Relaxed structures from a DFT study of these cases:
- Ga in place of one Ta atom in the top plane of the Ta(110) surface
- Ga in place of one Ta atom 2.2 Å below the Ta(110) surface
- Ga in place of one Ta atom 4.6 Å below the Ta(110) surface

They can include metastable forms, forms that only their symmetry keeps from distorting, and reference structures, such as a clean host or a free molecule. Many lattices were held, and may come from another functional. Learned potentials proposed many of the starting structures, and made any amorphous part.

A slab (1 Ga and 47 Ta atoms), relaxed in rev-vdW-DF2 with the first 16 atoms held:
48
Lattice="8.0841 0 0 -2.6947 7.6218 0 0 0 25.2" pbc="T T F"
Ta 4.042 0 5.5
Ta 6.737 0.953 5.5
Ta 1.347 1.906 5.5
Ta 4.042 2.858 5.5
Ta -1.347 3.811 5.5
Ta 1.347 4.764 5.5
Ta 4.042 5.716 5.5
Ta -1.347 6.669 5.5
Ta 0 0 7.834
Ta 2.695 0.953 7.834
Ta 5.389 1.906 7.834
Ta 0 2.858 7.834
Ta 2.695 3.811 7.834
Ta 5.389 4.764 7.834
Ta 0 5.716 7.834
Ta 2.695 6.669 7.834
Ta 4.041 0.002 10.153
Ta 6.735 0.95 10.152
Ta 1.346 1.907 10.15
Ta 4.042 2.859 10.158
Ta -1.345 3.81 10.15
Ta 1.35 4.767 10.152
Ta 4.044 5.716 10.153
Ta -1.347 6.67 10.158
Ta 0 0.014 12.505
Ta 2.704 0.948 12.485
Ta 5.402 1.91 12.505
Ta 0.001 2.86 12.515
Ta 2.684 3.809 12.505
Ta 5.381 4.771 12.484
Ta 0.001 5.705 12.505
Ta 2.695 6.67 12.491
Ta 1.369 1.892 14.803
Ta 4.043 2.86 14.812
Ta 6.717 3.827 14.803
Ta -1.347 6.671 14.812
Ta 4.042 0.003 14.852
Ta 6.736 0.952 14.86
Ta 1.35 4.768 14.86
Ta 4.044 5.717 14.852
Ta 2.669 0.973 17.074
Ta 5.315 1.882 17.057
Ga 0.001 2.86 17.081
Ta 2.771 3.838 17.057
Ta 5.416 4.747 17.074
Ta 0 5.797 17.057
Ta 2.696 6.671 17.132
Ta 5.391 7.544 17.057

A slab (1 Ga and 47 Ta atoms), relaxed in rev-vdW-DF2 with the first 16 atoms held:
48
Lattice="8.0841 0 0 -2.6947 7.6218 0 0 0 25.2" pbc="T T F"
Ta 4.042 0 5.5
Ta 6.737 0.953 5.5
Ta 1.347 1.906 5.5
Ta 4.042 2.858 5.5
Ta -1.347 3.811 5.5
Ta 1.347 4.764 5.5
Ta 4.042 5.716 5.5
Ta -1.347 6.669 5.5
Ta 0 0 7.834
Ta 2.695 0.953 7.834
Ta 5.389 1.906 7.834
Ta 0 2.858 7.834
Ta 2.695 3.811 7.834
Ta 5.389 4.764 7.834
Ta 0 5.716 7.834
Ta 2.695 6.669 7.834
Ta 1.347 1.904 10.147
Ta 6.723 3.819 10.146
Ta 4.042 5.716 10.139
Ta 1.36 7.611 10.146
Ta 6.74 0.959 10.161
Ta 4.037 2.85 10.161
Ta 1.342 4.756 10.161
Ta -1.342 6.674 10.161
Ta 0.001 0.002 12.5
Ta 2.705 0.942 12.451
Ta 5.388 1.903 12.497
Ta -0.013 2.864 12.452
Ta 2.69 3.804 12.5
Ta 5.386 4.763 12.502
Ta -0.001 5.714 12.496
Ta 2.695 6.666 12.502
Ga 1.346 1.901 14.714
Ta 4.035 0.001 14.8
Ta 6.739 0.954 14.844
Ta 4.035 2.851 14.845
Ta -1.345 3.805 14.8
Ta 1.343 4.755 14.844
Ta 4.04 5.713 14.835
Ta -1.347 6.672 14.844
Ta 2.686 0.955 17.017
Ta 0.005 2.85 17.017
Ta 5.405 4.749 17.038
Ta 2.675 6.679 17.038
Ta 5.387 1.903 17.076
Ta 2.702 3.822 17.087
Ta -0.002 5.713 17.076
Ta 5.378 7.605 17.087

A slab (1 Ga and 47 Ta atoms), relaxed in rev-vdW-DF2 with the first 16 atoms held:
48
Lattice="8.0841 0 0 -2.6947 7.6218 0 0 0 25.2" pbc="T T F"
Ta 4.042 0 5.5
Ta 6.737 0.953 5.5
Ta 1.347 1.906 5.5
Ta 4.042 2.858 5.5
Ta -1.347 3.811 5.5
Ta 1.347 4.764 5.5
Ta 4.042 5.716 5.5
Ta -1.347 6.669 5.5
Ta 0 0 7.834
Ta 2.695 0.953 7.834
Ta 5.389 1.906 7.834
Ta 0 2.858 7.834
Ta 2.695 3.811 7.834
Ta 5.389 4.764 7.834
Ta 0 5.716 7.834
Ta 2.695 6.669 7.834
Ta 6.738 0.95 10.134
Ta 1.347 1.904 10.147
Ta 4.04 2.858 10.134
Ta -1.345 3.814 10.143
Ta 4.041 5.715 10.147
Ta 1.343 7.616 10.143
Ta 1.352 4.759 10.166
Ta -1.354 6.672 10.166
Ta 8.077 0.003 12.479
Ta 2.679 0.957 12.477
Ga 5.388 1.904 12.503
Ta 0.014 2.851 12.477
Ta 2.7 3.805 12.479
Ta 5.378 4.775 12.477
Ta -0.001 5.715 12.482
Ta 2.704 6.656 12.476
Ta 4.044 0.003 14.799
Ta 6.741 0.948 14.838
Ta 1.347 1.904 14.802
Ta 4.036 2.861 14.839
Ta 6.733 3.806 14.799
Ta 1.349 4.761 14.791
Ta 4.041 5.715 14.802
Ta -1.351 6.67 14.791
Ta 2.704 0.955 17.033
Ta 5.388 1.904 17.043
Ta -0.011 2.853 17.033
Ta 5.389 4.752 17.033
Ta 2.693 6.679 17.033
Ta 2.667 3.828 17.05
Ta -0.001 5.715 17.058
Ta -2.669 7.602 17.051
